Relaxed surfaces of KO (P-62m)

Miller indices refer to the conventional cell with roughly a = 7.1 Å, c = 4.9 Å. A slab's termination, or an adsorbate's site, needn't be the most stable one. Unless it was free, the lattice is the bulk crystal's, which may come from another functional.

A (10-11) slab (36 K and 36 O atoms), relaxed in r2SCAN with the first 26 atoms held:
72
Lattice="8.638 0 0 2.9561 12.8077 0 0 0 27.2085" pbc="T T F"
K 9.587 5.835 11.663
K 6.746 12.239 11.663
K 6.525 1.485 12.176
K 3.684 7.888 12.176
O 8.307 3.685 12.372
O 5.466 10.089 12.372
K 1.288 1.696 12.803
K 7.085 8.1 12.803
O 3.993 1.772 13.025
O 9.791 8.175 13.025
O 9.199 4.081 13.543
O 6.358 10.485 13.543
K 3.389 4.323 13.604
K 9.186 10.727 13.604
O 5.466 6.257 13.666
O 11.263 12.661 13.666
O 4.875 2.163 14.183
O 2.034 8.566 14.183
K 6.746 4.118 14.406
K 3.905 10.522 14.406
O 0.561 0.249 14.837
O 6.358 6.653 14.837
K 3.389 0.093 15.033
K 9.186 6.497 15.033
K 6.746 0.742 15.546
K 3.905 7.146 15.546
K 3.448 10.661 7.753
K 3.789 0.365 8.444
K 9.327 6.693 8.409
O 2.585 8.5 8.526
O 5.511 2.136 8.768
K 4.252 6.546 8.766
O 4.288 12.592 9.027
K 7.217 0.386 9.088
O 6.867 6.972 9.147
O 3.528 9.018 9.597
O 6.425 2.733 9.806
K 9.022 3.111 9.777
O 2.416 4.972 9.78
K 6.249 9.387 9.819
O 8.357 11.42 9.784
O 1.694 0.765 10.117
O 7.743 7.3 10.334
K 3.827 2.91 10.45
K 9.629 9.245 10.434
O 3.36 5.392 10.903
K 6.277 5.165 11.007
O 9.224 11.735 10.997
K 3.419 11.487 11.232
K 6.677 9.144 15.994
K 0.818 2.721 16.234
O 2.556 5.1 16.302
O 8.461 11.364 16.286
K 4.103 3.074 16.733
K 10.044 9.41 16.771
O 6.886 3.088 16.868
O 4.239 9.536 17.027
O 2.603 0.999 17.421
O 3.487 5.509 17.437
K 6.34 5.578 17.368
O 9.345 11.804 17.452
K 3.564 12.078 17.508
O 8.388 7.434 17.602
O 7.706 3.51 18.064
O 5.213 9.497 18.183
K 6.871 11.792 18.254
K 9.72 5.182 18.435
O 3.58 1.389 18.51
O 9.408 7.749 18.678
K 6.14 1.596 18.807
K 3.344 7.793 18.777
K 7.283 8.718 19.402

A (21-32) slab (42 K and 42 O atoms), relaxed in r2SCAN with the first 30 atoms held:
84
Lattice="8.638 0 0 2.7258 14.6433 0 0 0 27.8987" pbc="T T F"
O 8.853 13.24 11.736
O 3.763 3.783 12.189
K 3.159 1.169 12.307
O 0.331 1.419 12.302
K 1.057 3.914 12.383
O 7.962 13.932 12.76
K 6.294 4.285 12.932
K 3.56 6.401 12.882
O 4.529 11.568 12.874
K 8.84 7.163 13.204
K 6.401 9.623 13.178
O 8.077 2.111 13.326
O 6.013 7.065 13.434
O 3.648 12.252 13.887
K 3.043 9.638 14.005
O 8.853 9.888 14
K 9.58 12.383 14.081
O 5.121 7.757 14.458
K 0.719 0.227 14.58
O 1.688 5.393 14.572
K 6.179 12.754 14.63
K 6 0.988 14.902
K 3.56 3.449 14.876
O 7.962 10.58 15.024
O 3.172 0.89 15.132
O 9.445 6.077 15.585
K 8.84 3.463 15.703
O 6.013 3.713 15.698
K 6.739 6.209 15.779
O 2.28 1.582 16.157
K 9.945 9.838 7.966
K 3.637 13.569 7.955
K 5.927 10.971 8.235
O 7.762 0.542 8.31
O 3.369 11.069 8.436
K 4.198 1.43 8.774
O 6.747 1.428 8.948
O 6.1 13.669 8.88
K 8.91 13.44 9.09
K 6.661 3.958 9.273
O 7.681 9.385 9.387
O 2.305 11.64 9.35
K 0.619 1.905 9.713
K 9.303 7.226 9.724
O 5.235 14.483 9.835
O 8.964 4.72 10.03
K 2.982 4.976 9.97
O 6.746 9.927 10.448
O 3.128 7.53 10.541
K 6.07 7.43 10.661
K 3.898 10.008 10.699
O 4.53 3.2 11.003
O 7.977 5.418 10.954
K 6.396 12.576 11.223
K 9.183 10.484 11.328
O 2.21 8.224 11.537
K 3.053 13.354 11.482
K 6.478 1.174 11.567
K 9.281 8.667 16.339
O 10.079 13.896 16.273
K 5.939 9.441 16.526
K 3.323 12.053 16.523
K 3.194 6.535 16.57
O 5.104 4.378 16.723
O 3.118 9.496 16.866
O 5.825 12.142 17.301
O 9.165 14.578 17.26
K 8.623 11.959 17.45
K 6.545 14.634 17.497
O 2.149 10.178 17.811
O 8.857 3.013 18.006
K 6.408 2.615 18.093
O 7.295 7.666 18.052
K 0.308 0.38 18.165
O 4.954 12.892 18.278
K 2.697 3.178 18.419
K 8.949 5.434 18.882
O 6.773 8.807 18.899
O 2.878 5.544 19.017
K 4.555 10.476 19.026
O 2.477 6.926 19.175
K 5.117 6.788 19.269
O 8.792 2.761 19.444
K 9.331 8.706 19.488

A (10-11) slab (18 K and 18 O atoms), relaxed in r2SCAN with the first 12 atoms held:
36
Lattice="7.0057 0 0 3.5029 7.8959 0 0 0 26.6957" pbc="T T F"
K 4.792 1.904 11.663
O 3.503 4.426 11.859
K 5.977 5.099 12.29
O 7.006 7.603 12.513
O 3.503 5.401 13.03
K 0.925 0.189 13.091
O 7.006 2.872 13.153
O 3.503 0.671 13.67
K 2.474 3.175 13.893
O 7.006 3.847 14.324
K 8.295 6.369 14.52
K 5.56 1.806 15.033
K 8.139 6.633 7.914
O 3.785 1.203 8.194
K 6.227 1.906 8.251
O 6.975 4.449 8.641
O 3.72 2.198 9.249
K 4.47 4.81 9.2
O 3.403 7.503 9.308
O 6.966 5.358 9.847
K 5.879 7.883 9.92
O 6.944 0.623 10.442
K 8.364 3.172 10.444
K 9.025 6.468 11.172
K 4.824 5.123 15.461
O 3.442 7.654 15.816
K 2.394 0.407 16.196
O 3.533 3.017 16.465
K 8.013 3.422 16.91
O 6.93 0.764 16.966
O 7.023 5.983 17.057
O 3.726 3.954 17.637
K 9.491 6.4 17.816
O 7.102 7.083 18.099
K 4.616 1.589 18.328
K 5.462 5.467 18.957

A (10-12) slab (30 K and 30 O atoms), relaxed in r2SCAN with the first 24 atoms held:
60
Lattice="7.0057 0 0 0 13.1444 0 0 0 28.0803" pbc="T T F"
O 3.503 8.225 11.75
K 5.977 3.587 11.76
K 2.057 1.943 12.445
O 3.503 4.102 12.371
K 0.925 8.515 12.445
O 3.503 12.927 12.519
K 5.977 0.298 13.13
O 3.503 8.804 13.14
K 4.792 6.454 13.303
O 0 11.06 13.296
O 3.503 0.369 13.926
K 1.289 4.975 13.919
O 0 2.624 14.082
K 2.474 11.131 14.092
O 0 11.646 14.703
K 4.428 2.914 14.777
K 5.56 9.486 14.777
O 0 7.326 14.851
O 0 3.203 15.473
K 2.474 7.842 15.462
K 1.289 0.853 15.635
O 3.503 5.459 15.629
O 0 7.912 16.258
K 4.792 12.518 16.251
K 1.657 12.723 7.671
O 3.484 11.229 7.914
K 5.841 11.416 8.49
O 0.075 9.303 8.768
O 0.11 0.727 9.336
K 2.488 9.36 9.283
O 3.392 11.848 9.299
K 1.172 3.128 9.427
K 5.885 7.456 9.922
K 4.504 0.976 10.174
O 0.028 9.81 10.2
O 0.184 5.303 10.331
O 0.011 1.252 10.746
K 2.581 5.907 10.802
O 3.468 3.485 10.975
K 1.3 12.077 11.042
K 4.8 10.552 11.625
O 0.098 5.984 11.681
O 3.504 10.137 16.339
K 5.965 5.487 16.354
K 2.061 3.804 17.022
O 3.509 6.038 17.05
K 0.975 10.632 17.06
O 3.495 1.691 17.158
K 5.973 2.045 17.765
K 4.765 8.505 17.806
O 3.48 10.656 17.755
O 0.248 12.934 17.842
K 1.244 6.704 18.448
O 3.517 2.364 18.521
O 0.024 4.489 18.574
K 2.765 12.989 18.872
O 0.385 0.554 19.131
K 4.634 4.575 19.378
O 0.062 5.082 19.967
K 1.171 2.698 20.104

A (21-32) slab (42 K and 42 O atoms), relaxed in r2SCAN with the first 32 atoms held:
84
Lattice="8.638 0 0 2.7258 14.6433 0 0 0 27.3326" pbc="T T F"
K 6.516 1.155 11.48
K 3.043 13.338 11.506
O 2.28 8.286 11.628
O 8.853 13.24 11.736
O 3.763 3.783 12.189
K 3.159 1.169 12.307
O 0.331 1.419 12.302
K 1.057 3.914 12.383
O 7.962 13.932 12.76
K 6.294 4.285 12.932
K 3.56 6.401 12.882
O 4.529 11.568 12.874
K 8.84 7.163 13.204
K 6.401 9.623 13.178
O 8.077 2.111 13.326
O 6.013 7.065 13.434
O 3.648 12.252 13.887
K 3.043 9.638 14.005
O 8.853 9.888 14
K 9.58 12.383 14.081
O 5.121 7.757 14.458
K 0.719 0.227 14.58
O 1.688 5.393 14.572
K 6.179 12.754 14.63
K 6 0.988 14.902
K 3.56 3.449 14.876
O 7.962 10.58 15.024
O 3.172 0.89 15.132
O 9.445 6.077 15.585
K 8.84 3.463 15.703
O 6.013 3.713 15.698
K 6.739 6.209 15.779
K 9.771 10.135 7.807
K 4.109 7.99 8.008
K 3.701 13.542 8.012
K 5.991 11.2 8.242
O 3.43 10.879 8.325
O 7.829 0.467 8.388
O 5.095 5.955 8.54
O 6.757 1.365 8.849
K 4.238 1.586 8.88
O 6.156 13.749 8.902
K 6.724 4.169 9.018
K 8.892 13.428 9.092
O 7.851 9.823 9.238
O 2.479 11.58 9.285
K 0.583 2.036 9.716
K 9.215 7.321 9.841
K 3.206 4.967 9.869
O 5.261 14.517 9.863
O 9.063 4.794 10.061
O 6.793 9.83 10.31
O 3.082 7.633 10.52
K 5.998 7.105 10.623
K 4.007 10.013 10.739
O 8.058 5.396 11.029
O 4.554 3.047 11.125
K 6.42 12.579 11.221
K 9.234 10.482 11.337
O 2.285 1.58 16.142
K 3.338 6.706 16.349
K 9.151 8.656 16.333
O 10.155 13.871 16.268
K 5.826 9.628 16.625
K 3.421 11.967 16.613
O 5.098 4.359 16.722
O 3.012 9.431 16.729
O 5.974 12.359 17.204
O 9.292 14.596 17.267
K 3.951 0.202 17.527
K 8.713 11.969 17.47
O 2.087 10.11 17.666
O 7.145 7.735 17.927
K 6.453 2.586 17.992
K 0.464 0.265 18.053
K 2.527 3.922 18.058
O 5.136 12.988 18.184
O 8.916 2.709 18.388
O 8.513 4.076 18.482
O 6.095 8.232 18.74
O 3.105 6.272 18.896
K 5.584 5.756 19.016
K 9.242 6.454 19.04
K 3.609 8.756 19.259

A (21-32) slab (42 K and 42 O atoms), relaxed in r2SCAN with the first 32 atoms held:
84
Lattice="8.638 0 0 2.7258 14.6433 0 0 0 27.3326" pbc="T T F"
K 6.516 1.155 11.48
K 3.043 13.338 11.506
O 2.28 8.286 11.628
O 8.853 13.24 11.736
O 3.763 3.783 12.189
K 3.159 1.169 12.307
O 0.331 1.419 12.302
K 1.057 3.914 12.383
O 7.962 13.932 12.76
K 6.294 4.285 12.932
K 3.56 6.401 12.882
O 4.529 11.568 12.874
K 8.84 7.163 13.204
K 6.401 9.623 13.178
O 8.077 2.111 13.326
O 6.013 7.065 13.434
O 3.648 12.252 13.887
K 3.043 9.638 14.005
O 8.853 9.888 14
K 9.58 12.383 14.081
O 5.121 7.757 14.458
K 0.719 0.227 14.58
O 1.688 5.393 14.572
K 6.179 12.754 14.63
K 6 0.988 14.902
K 3.56 3.449 14.876
O 7.962 10.58 15.024
O 3.172 0.89 15.132
O 9.445 6.077 15.585
K 8.84 3.463 15.703
O 6.013 3.713 15.698
K 6.739 6.209 15.779
K 9.771 10.134 7.807
K 4.114 7.998 8.013
K 3.701 13.542 8.011
K 5.992 11.202 8.242
O 3.431 10.879 8.325
O 7.829 0.467 8.386
O 5.094 5.955 8.54
O 6.756 1.364 8.848
K 4.237 1.585 8.88
O 6.156 13.749 8.902
K 6.725 4.166 9.02
K 8.893 13.427 9.093
O 7.851 9.822 9.235
O 2.479 11.58 9.283
K 0.585 2.035 9.717
K 9.215 7.321 9.841
K 3.205 4.969 9.869
O 5.26 14.517 9.862
O 9.064 4.794 10.059
O 6.791 9.828 10.306
O 3.082 7.634 10.519
K 5.997 7.104 10.626
K 4.007 10.015 10.741
O 8.058 5.394 11.027
O 4.553 3.048 11.124
K 6.419 12.579 11.222
K 9.232 10.481 11.338
O 2.278 1.58 16.137
K 3.325 6.718 16.331
K 9.167 8.664 16.346
O 10.16 13.882 16.273
K 3.43 11.985 16.612
O 5.099 4.362 16.716
O 3.043 9.441 16.735
K 5.852 9.64 16.709
O 5.988 12.369 17.206
O 9.304 14.617 17.272
K 3.954 0.216 17.527
K 8.727 11.988 17.494
O 2.119 10.117 17.677
O 7.086 7.668 17.845
K 0.481 0.305 18.043
K 6.451 2.611 18.012
K 2.505 4.004 18.066
O 5.148 12.992 18.19
O 8.917 2.758 18.398
O 8.498 4.12 18.497
O 3.093 6.351 18.882
O 6.422 8.326 18.924
K 5.577 5.849 19.013
K 9.196 6.54 19.105
K 3.695 8.801 19.25

A (11-22) slab (30 K and 30 O atoms), relaxed in r2SCAN with the first 24 atoms held:
60
Lattice="8.638 0 0 0 12.1343 0 0 0 26.0186" pbc="T T F"
K 0.843 0 11.878
O 2.034 6.067 11.948
O 6.358 4.045 11.955
O 6.358 8.09 11.955
K 0.548 3.835 12.091
K 0.548 8.3 12.091
K 4.244 0 12.54
O 6.95 0 12.775
O 2.625 2.022 12.768
K 3.905 4.286 12.785
K 3.905 7.849 12.785
O 2.625 10.112 12.768
K 6.64 6.067 13.927
O 7.831 0 13.997
O 3.517 2.022 14.004
O 3.517 10.112 14.004
K 6.345 2.232 14.14
K 6.345 9.902 14.14
K 1.403 6.067 14.59
K 1.064 1.781 14.834
O 8.423 4.045 14.817
O 4.109 6.067 14.825
O 8.423 8.09 14.817
K 1.064 10.353 14.834
K 6.562 0 7.927
K 1.519 0 8.27
K 0.52 4.101 8.537
K 0.52 8.033 8.537
O 8.414 1.808 8.686
O 8.414 10.327 8.686
O 4.078 0 8.756
O 0.735 2.02 9.846
O 0.735 10.115 9.846
O 4.993 0 9.953
K 3.808 6.067 10.008
K 3.486 2.117 10.164
K 3.486 10.017 10.164
O 1.253 6.067 10.62
K 7.061 6.067 10.577
K 6.814 1.829 10.712
O 5.465 4.093 10.723
O 5.465 8.041 10.723
K 6.814 10.306 10.712
O 0.679 4.004 16.048
O 5.043 6.067 16.004
O 0.679 8.131 16.048
K 3.525 3.846 16.164
K 3.525 8.289 16.164
K 7.052 0 16.586
O 5.551 2.181 16.674
O 5.551 9.954 16.674
O 1.173 0 16.948
K 6.903 4.38 16.907
K 6.903 7.754 16.907
K 3.917 0 17.24
O 6.393 2.107 17.862
O 6.393 10.028 17.862
K 0.359 2.122 18.234
K 0.359 10.012 18.234
O 1.622 0 18.38

A (11-21) slab (24 K and 24 O atoms), relaxed in r2SCAN with the first 21 atoms held:
48
Lattice="8.638 0 0 0.1151 8.6372 0 0 0 26.4991" pbc="T T F"
K 2.122 2.094 11.339
O 4.875 4.81 11.517
K 7.581 4.977 11.682
K 5.078 7.514 11.682
K 8.436 8.324 11.848
K 5.479 2.271 12.147
O 8.307 2.515 12.093
K 2.343 5.449 12.147
O 2.625 8.273 12.093
O 3.402 0.516 12.961
O 0.561 3.395 12.961
O 6.95 6.858 13.538
K 5.078 5.011 14.218
O 7.831 7.727 14.396
K 7.919 1.793 14.561
K 1.899 7.894 14.561
K 2.638 2.604 14.727
O 5.466 2.553 14.972
K 8.436 5.188 15.026
O 2.625 5.432 14.972
K 5.3 8.366 15.026
K 7.914 7.809 8.337
O 0.877 0.865 8.448
K 4.468 1.863 8.605
K 1.922 4.442 8.605
O 1.916 1.891 8.732
K 5.646 5.571 9.099
O 8.245 5.314 9.191
O 5.423 8.174 9.191
K 7.992 2.507 9.452
K 2.613 7.958 9.452
O 6.167 0.506 9.986
O 0.588 6.16 9.986
O 4.085 4.031 10.467
O 6.332 3.452 15.847
O 3.536 6.285 15.847
O 1.163 1.148 16.361
K 8.077 7.97 17.138
O 2.044 2.017 17.217
K 4.678 2.203 17.443
K 2.265 4.648 17.443
O 8.446 5.359 17.633
O 5.471 8.374 17.633
K 5.882 5.804 17.717
K 8.168 2.59 17.948
K 2.699 8.133 17.948
O 6.26 0.625 18.411
O 0.709 6.251 18.411

A (0001) slab (18 K and 18 O atoms), relaxed in r2SCAN with the first 12 atoms held:
36
Lattice="7.0057 0 0 -3.5029 6.0671 0 0 0 29.7081" pbc="T T F"
O 0 0 12.833
K 4.428 0 13.586
K 1.289 2.232 13.586
K -2.214 3.835 13.586
O 0 0 14.34
O 3.503 2.022 15.351
O 0 4.045 15.351
K 2.057 0 16.113
K -1.029 1.781 16.113
K 2.474 4.286 16.113
O 3.503 2.022 16.875
O 0 4.045 16.875
O 0 0 7.899
K 4.584 0 8.555
K 1.211 2.097 8.555
K -2.292 3.97 8.555
O 0 0 9.412
O 3.503 2.022 10.161
O 0 4.045 10.161
K 2.069 0 11.08
K -1.034 1.792 11.08
K 2.468 4.275 11.08
O 3.503 2.022 11.69
O 0 4.045 11.69
O 0 0 17.948
K 4.448 0 18.677
K 1.279 2.215 18.677
K -2.224 3.852 18.677
O 0 0 19.464
O 3.503 2.022 20.217
O 0 4.045 20.217
K 2.139 0 21.317
K -1.07 1.853 21.317
K 2.433 4.214 21.317
O 3.503 2.022 21.698
O 0 4.045 21.698
